Relaxed structures: Fm-3m PbTe(100) on P42/nmc ZrO2(001)

5 cells of PbTe(100) on 8 of ZrO2(001), with [031] along [110]; the film is strained by −1.2% and −1.2% in the plane and +0.3% along its normal. The learned potential PET-MAD placed the film on the substrate, for up to three pairs of terminations. DFT then relaxed up to 6 Å on each side of the interface, with the rest of the substrate held and the rest of the film rigid, and the same atoms of each slab alone.

The interface (112 O, 35 Pb, 35 Te and 56 Zr atoms), relaxed in r2SCAN+rVV10:
238
Lattice="7.1917 7.1917 0 -7.1917 7.1917 0 0 0 53.76" pbc="T T F"
O -1.817 3.604 6.969
O 1.779 3.603 6.969
O -5.413 7.199 6.969
O -1.817 7.199 6.969
O 1.779 7.199 6.969
O 5.375 7.199 6.969
O -1.817 10.795 6.969
O 1.779 10.795 6.969
Zr 1.781 1.804 7.916
Zr -1.815 5.4 7.916
Zr 1.781 5.4 7.916
Zr 5.377 5.4 7.916
Zr -1.815 8.995 7.916
Zr 1.781 8.995 7.916
Zr 5.377 8.995 7.916
Zr 1.781 12.591 7.916
O -0.016 1.808 8.854
O -3.612 5.404 8.854
O -0.016 5.404 8.854
O 3.58 5.404 8.854
O -3.612 9 8.854
O -0.016 9 8.854
O 3.58 9 8.854
O -0.016 12.596 8.854
O -1.815 3.605 9.586
O 1.781 3.605 9.586
O -5.41 7.201 9.586
O -1.815 7.201 9.586
O 1.781 7.201 9.586
O 5.377 7.201 9.586
O -1.815 10.796 9.586
O 1.781 10.796 9.586
Zr -0.019 3.597 10.556
Zr 3.577 3.597 10.556
Zr -3.615 7.193 10.556
Zr -0.019 7.193 10.556
Zr 3.577 7.193 10.556
Zr 7.173 7.193 10.556
Zr -0.019 10.789 10.556
Zr 3.577 10.789 10.556
O -0.007 1.799 11.561
O -3.602 5.395 11.561
O -0.007 5.395 11.561
O 3.589 5.395 11.561
O -3.602 8.991 11.561
O -0.007 8.991 11.561
O 3.589 8.991 11.561
O -0.007 12.587 11.561
O -1.8 3.596 12.166
O 1.796 3.596 12.166
O -5.395 7.192 12.166
O -1.8 7.192 12.166
O 1.796 7.192 12.166
O 5.392 7.192 12.166
O -1.8 10.788 12.166
O 1.796 10.788 12.166
Zr -1.798 1.798 13.176
Zr 1.798 1.798 13.176
Zr -5.394 5.394 13.176
Zr -1.798 5.394 13.176
Zr 1.798 5.394 13.176
Zr 5.394 5.394 13.176
Zr -1.798 8.99 13.176
Zr 1.798 8.99 13.176
O 0 1.798 14.217
O -3.596 5.394 14.217
O 0 5.394 14.217
O 3.596 5.394 14.217
O -3.596 8.99 14.217
O 0 8.99 14.217
O 3.596 8.99 14.217
O 0 12.585 14.217
O -1.798 3.596 14.735
O 1.798 3.596 14.735
O -5.394 7.192 14.735
O -1.798 7.192 14.735
O 1.798 7.192 14.735
O 5.394 7.192 14.735
O -1.798 10.787 14.735
O 1.798 10.787 14.735
Zr 0 0 15.776
Zr -3.596 3.596 15.776
Zr 0 3.596 15.776
Zr 3.596 3.596 15.776
Zr -3.596 7.192 15.776
Zr 0 7.192 15.776
Zr 3.596 7.192 15.776
Zr 0 10.787 15.776
O 0 1.798 16.817
O -3.596 5.394 16.817
O 0 5.394 16.817
O 3.596 5.394 16.817
O -3.596 8.99 16.817
O 0 8.99 16.817
O 3.596 8.99 16.817
O 0 12.585 16.817
O -1.798 3.596 17.336
O 1.798 3.596 17.336
O -5.394 7.192 17.336
O -1.798 7.192 17.336
O 1.798 7.192 17.336
O 5.394 7.192 17.336
O -1.798 10.787 17.336
O 1.798 10.787 17.336
Zr -1.798 1.798 18.377
Zr 1.798 1.798 18.377
Zr -5.394 5.394 18.377
Zr -1.798 5.394 18.377
Zr 1.798 5.394 18.377
Zr 5.394 5.394 18.377
Zr -1.798 8.99 18.377
Zr 1.798 8.99 18.377
O -0.005 1.78 19.405
O 3.591 5.346 19.389
O -3.602 5.41 19.394
O -0.01 5.421 19.374
O -3.593 9.024 19.398
O 0.009 8.981 19.381
O 3.603 8.963 19.389
O 0.006 12.599 19.404
O -1.825 3.606 19.995
O 1.753 3.565 20.006
O 5.36 7.14 20.016
O -5.397 7.216 20.01
O -1.816 7.23 19.967
O 1.784 7.175 19.974
O -1.785 10.791 19.96
O 1.793 10.815 19.992
Zr -3.58 10.761 20.943
Zr 0 0.018 20.993
Zr -0.024 3.516 21.009
Zr -3.596 3.658 21.011
Zr -3.575 7.229 20.994
Zr -0.004 7.187 20.973
Zr 3.569 7.208 21.008
Zr 0.009 10.866 20.986
O -0.498 1.744 21.934
O -0.104 5.348 21.904
O 3.326 5.34 21.944
O -0.101 9.048 21.928
O 3.314 9.04 21.921
O -3.585 5.458 21.956
O -3.86 8.995 21.98
O -0.122 12.641 21.992
O -2.011 10.806 22.621
O -1.865 7.215 22.67
O 1.563 7.193 22.686
O 1.396 3.429 22.809
O -2.068 3.613 22.836
O -5.657 7.228 22.816
O 4.933 7.181 22.816
O 1.641 10.948 22.751
Zr 1.347 5.352 23.548
Zr 1.777 9.046 23.527
Zr -1.668 9.026 23.571
Zr -2.218 5.441 23.699
Zr 4.801 5.352 23.652
Zr 5.348 8.983 23.715
Zr -5.278 8.956 23.821
Zr 1.244 12.641 23.802
O -0.061 1.552 24.613
O 3.055 5.108 24.582
O -0.337 5.521 24.576
O -3.993 5.674 24.592
O -3.392 8.929 24.556
O 3.442 8.973 24.603
O 0.051 9.219 24.551
O -0.621 12.58 24.569
Te -1.937 3.647 26.973
Pb -0.437 0.795 27.233
Te -4.874 9.443 27.211
Te 0.995 12.221 27.213
Pb 0.88 5.14 27.33
Pb -3.428 6.522 27.254
Te 3.878 6.512 27.317
Pb 2.513 9.331 27.278
Pb -1.881 10.82 27.299
Te -0.539 7.934 27.357
Te -0.491 0.765 30.441
Pb -1.94 3.631 30.445
Te 0.937 5.069 30.445
Te -3.384 6.503 30.428
Pb 3.842 6.528 30.396
Pb -0.509 7.942 30.406
Pb -4.84 9.383 30.406
Te 2.387 9.392 30.441
Te -1.938 10.827 30.369
Pb 0.965 12.264 30.409
Pb -0.496 0.759 33.718
Te -1.934 3.635 33.718
Pb 0.943 5.074 33.718
Pb -3.372 6.512 33.718
Te 3.819 6.512 33.718
Te -0.496 7.95 33.718
Te -4.811 9.389 33.718
Pb 2.381 9.389 33.718
Pb -1.934 10.827 33.718
Te 0.943 12.265 33.718
Te -0.496 0.759 36.983
Pb -1.934 3.635 36.983
Te 0.943 5.074 36.983
Te -3.372 6.512 36.983
Pb 3.819 6.512 36.983
Pb -0.496 7.95 36.983
Pb -4.811 9.389 36.983
Te 2.381 9.389 36.983
Te -1.934 10.827 36.983
Pb 0.943 12.265 36.983
Pb -0.496 0.759 40.246
Te -1.934 3.635 40.246
Pb 0.943 5.074 40.246
Pb -3.372 6.512 40.246
Te 3.819 6.512 40.246
Te -0.496 7.95 40.246
Te -4.811 9.389 40.246
Pb 2.381 9.389 40.246
Pb -1.934 10.827 40.246
Te 0.943 12.265 40.246
Te -0.496 0.75 43.529
Te 0.942 5.066 43.529
Te -3.373 6.504 43.529
Te 2.38 9.38 43.529
Te -1.935 10.819 43.529
Pb -1.932 3.632 43.637
Pb 3.822 6.509 43.637
Pb -0.493 7.947 43.637
Pb -4.808 9.385 43.637
Pb 0.945 12.262 43.637
Pb -0.502 0.772 46.608
Pb 0.936 5.087 46.608
Pb -3.379 6.525 46.608
Pb 2.375 9.402 46.608
Pb -1.94 10.84 46.608
Te -1.94 3.635 46.77
Te 3.813 6.512 46.77
Te -0.502 7.95 46.77
Te -4.817 9.389 46.77
Te 0.937 12.265 46.77

The strained slab of Fm-3m PbTe(100) alone (35 Pb and 35 Te atoms), relaxed in r2SCAN+rVV10:
70
Lattice="7.1917 7.1917 0 -7.1917 7.1917 0 0 0 33.6" pbc="T T F"
Te -1.936 3.636 7.014
Te 3.818 6.512 7.014
Te -0.497 7.951 7.014
Te -4.812 9.389 7.014
Te 0.941 12.266 7.014
Pb -0.499 0.77 7.175
Pb 0.939 5.085 7.175
Pb -3.376 6.523 7.175
Pb 2.378 9.4 7.175
Pb -1.937 10.838 7.175
Pb -1.928 3.633 10.15
Pb 3.825 6.51 10.15
Pb -0.49 7.948 10.15
Pb -4.805 9.386 10.15
Pb 0.948 12.263 10.15
Te -0.493 0.752 10.255
Te 0.946 5.067 10.255
Te -3.369 6.505 10.255
Te 2.384 9.382 10.255
Te -1.931 10.82 10.255
Pb -0.492 0.759 13.535
Te -1.931 3.636 13.535
Pb 0.946 5.074 13.535
Pb -3.369 6.512 13.535
Te 3.823 6.512 13.535
Te -0.492 7.951 13.535
Te -4.807 9.389 13.535
Pb 2.384 9.389 13.535
Pb -1.931 10.827 13.535
Te 0.946 12.266 13.535
Te -0.492 0.759 16.799
Pb -1.931 3.636 16.799
Te 0.946 5.074 16.799
Te -3.369 6.512 16.799
Pb 3.823 6.512 16.799
Pb -0.492 7.951 16.799
Pb -4.807 9.389 16.799
Te 2.384 9.389 16.799
Te -1.931 10.827 16.799
Pb 0.946 12.266 16.799
Pb -0.492 0.759 20.063
Te -1.931 3.636 20.063
Pb 0.946 5.074 20.063
Pb -3.369 6.512 20.063
Te 3.823 6.512 20.063
Te -0.492 7.951 20.063
Te -4.807 9.389 20.063
Pb 2.384 9.389 20.063
Pb -1.931 10.827 20.063
Te 0.946 12.266 20.063
Te -0.493 0.751 23.345
Te 0.945 5.066 23.345
Te -3.37 6.504 23.345
Te 2.384 9.381 23.345
Te -1.931 10.819 23.345
Pb -1.928 3.632 23.453
Pb 3.825 6.509 23.453
Pb -0.49 7.947 23.453
Pb -4.805 9.386 23.453
Pb 0.948 12.262 23.453
Pb -0.499 0.772 26.424
Pb 0.94 5.087 26.424
Pb -3.375 6.526 26.424
Pb 2.378 9.402 26.424
Pb -1.937 10.841 26.424
Te -1.936 3.636 26.586
Te 3.817 6.512 26.586
Te -0.498 7.951 26.586
Te -4.813 9.389 26.586
Te 0.94 12.266 26.586
